Relaxed crystal structures

Cs3AuCN2 (Pmmm), relaxed in r2SCAN+rVV10:
{"group": "Pmmm", "cell": {"a": 4.654, "b": 4.145, "c": 10.857}, "sites": [["Au", "1a", 0, 0, 0], ["Cs", "2t", 0.5, 0.5, 0.1848], ["Cs", "1g", 0, 0.5, 0.5], ["C", "1d", 0.5, 0, 0.5], ["N", "2s", 0.5, 0, 0.3864]]}

Li4(CN2)S (P4/mmm), relaxed in r2SCAN+rVV10:
{"group": "P4/mmm", "cell": {"a": 3.825, "c": 7.163}, "sites": [["S", "1a", 0, 0, 0], ["Li", "4i", 0, 0.5, 0.2011], ["C", "1d", 0.5, 0.5, 0.5], ["N", "2h", 0.5, 0.5, 0.3281]]}

BeB2CN4 (Cm), relaxed in r2SCAN+rVV10:
{"group": "Cm", "cell": {"a": 8.655, "b": 5.085, "c": 3.549, "beta": 115.33}, "sites": [["Be", "2a", 0, 0, 0], ["C", "2a", 0.9938, 0.5, -0.0095], ["B", "4b", 0.2468, 0.2405, -0.0159], ["N", "2a", 0.1673, 0, -0.0335], ["N", "2a", 0.1599, 0.5, -0.0094], ["N", "4b", 0.416, 0.2295, -0.0071]]}

BeCN2 (Cc), relaxed in r2SCAN+rVV10:
{"group": "Cc", "cell": {"a": 6.997, "b": 5.222, "c": 4.318, "beta": 114.76}, "sites": [["Be", "4a", 0, 0.376, 0.497], ["C", "4a", -0.0033, 0.1159, 0.9801], ["N", "4a", -0.0051, 0.1053, 0.3051], ["N", "4a", -0.0001, 0.3424, 0.8565]]}

BeCN2 (P1), relaxed in r2SCAN+rVV10:
{"group": "P1", "cell": {"a": 3.453, "b": 5.228, "c": 4.313, "alpha": 89.97, "beta": 97.97, "gamma": 113.37}, "sites": [["Be", "1a", 0, 0.376, 0.497], ["Be", "1a", -0.0199, 0.6182, 0.9956], ["C", "1a", -0.0004, 0.115, 0.9833], ["C", "1a", -0.0116, 0.8812, 0.4825], ["N", "1a", -0.0022, 0.1044, 0.3092], ["N", "1a", -0.0102, 0.8921, 0.8088], ["N", "1a", 0.0115, 0.3449, 0.8585], ["N", "1a", -0.0214, 0.6524, 0.3558]]}
